Relaxed point defects in Ti2MoAl (P4/mmm)

Each is one defect in a periodic cell, named by the atoms that it adds and removes. Nearby atoms may have rearranged, and its site needn't be the most stable one. Unless it was free, the lattice is the bulk crystal's, which may come from another functional.

One interstitial He atom (Al4HeMo4Ti8), relaxed in r2SCAN with the lattice free:
17
Lattice="6.5248 0 0 6.5248 6.5578 0 -16.3121 -16.3944 6.1767" pbc="T T T"
Mo 4.892 1.661 0.022
Mo 8.157 1.661 0.022
Ti 0 -3.247 1.445
Ti 3.262 -3.214 1.364
Ti 0 -0.041 1.378
Ti 3.262 0.006 1.446
He 0 -6.073 3.088
Al -4.698 -4.743 3.088
Al -1.827 -4.743 3.088
Al 1.704 -1.679 3.088
Al 4.82 -1.679 3.088
Ti -6.525 -9.805 4.732
Ti -3.262 -6.552 4.731
Ti -3.262 -9.772 4.812
Ti -6.525 -6.599 4.799
Mo -8.157 -11.455 6.155
Mo -4.892 -11.455 6.155
